Relaxed crystal structures

Li4CdAs2 (R3m), relaxed in r2SCAN+rVV10:
{"group": "R3m", "cell": {"a": 4.365, "c": 21.283}, "sites": [["As", "3a", 0, 0, 0], ["As", "3a", 0, 0, 0.514], ["Cd", "3a", 0, 0, 0.1249], ["Li", "3a", 0, 0, 0.3868], ["Li", "3a", 0, 0, 0.6445], ["Li", "3a", 0, 0, 0.876], ["Li", "3a", 0, 0, 0.2651]]}

Li4CdSb2 (R3m), relaxed in r2SCAN+rVV10:
{"group": "R3m", "cell": {"a": 4.668, "c": 22.646}, "sites": [["Sb", "3a", 0, 0, 0], ["Sb", "3a", 0, 0, 0.5123], ["Cd", "3a", 0, 0, 0.125], ["Li", "3a", 0, 0, 0.3859], ["Li", "3a", 0, 0, 0.6416], ["Li", "3a", 0, 0, 0.875], ["Li", "3a", 0, 0, 0.2645]]}

Li4ZnSb2 (R3m), relaxed in r2SCAN+rVV10:
{"group": "R3m", "cell": {"a": 4.57, "c": 21.961}, "sites": [["Sb", "3a", 0, 0, 0], ["Sb", "3a", 0, 0, 0.5054], ["Zn", "3a", 0, 0, 0.1216], ["Li", "3a", 0, 0, 0.3817], ["Li", "3a", 0, 0, 0.6376], ["Li", "3a", 0, 0, 0.8707], ["Li", "3a", 0, 0, 0.259]]}

Li4CdSb2 (Pmn21), relaxed in r2SCAN+rVV10:
{"group": "Pmn2_1", "cell": {"a": 4.622, "b": 9.25, "c": 6.669}, "sites": [["Sb", "2a", 0, 0.8641, -0.0086], ["Sb", "2a", 0, 0.3917, 0], ["Cd", "2a", 0, 0.1257, 0.7624], ["Li", "2a", 0, 0.1212, 0.2217], ["Li", "2a", 0, 0.6331, 0.7276], ["Li", "2a", 0, 0.6401, 0.2713], ["Li", "2a", 0, 0.3805, 0.4825]]}

Li4ZnAs2 (R3m), relaxed in r2SCAN+rVV10:
{"group": "R3m", "cell": {"a": 4.258, "c": 20.523}, "sites": [["As", "3a", 0, 0, 0], ["As", "3a", 0, 0, 0.5064], ["Zn", "3a", 0, 0, 0.1208], ["Li", "3a", 0, 0, 0.3833], ["Li", "3a", 0, 0, 0.6411], ["Li", "3a", 0, 0, 0.87], ["Li", "3a", 0, 0, 0.2598]]}

Li4HgP2 (Pmn21), relaxed in r2SCAN:
{"group": "Pmn2_1", "cell": {"a": 4.221, "b": 8.438, "c": 6.126}, "sites": [["P", "2a", 0, 0.8594, -0.01], ["P", "2a", 0, 0.3949, 0.0066], ["Hg", "2a", 0, 0.1242, 0.7721], ["Li", "2a", 0, 0.1158, 0.2262], ["Li", "2a", 0, 0.6331, 0.7286], ["Li", "2a", 0, 0.643, 0.2769], ["Li", "2a", 0, 0.3796, 0.4802]]}

Li4ZnAs2 (Pmn21), relaxed in r2SCAN+rVV10:
{"group": "Pmn2_1", "cell": {"a": 4.232, "b": 8.448, "c": 6.025}, "sites": [["As", "2a", 0, 0.8742, 0.0014], ["As", "2a", 0, 0.3833, -0.0113], ["Zn", "2a", 0, 0.1207, 0.7625], ["Li", "2a", 0, 0.1197, 0.2335], ["Li", "2a", 0, 0.6436, 0.7263], ["Li", "2a", 0, 0.6448, 0.265], ["Li", "2a", 0, 0.3855, 0.495]]}
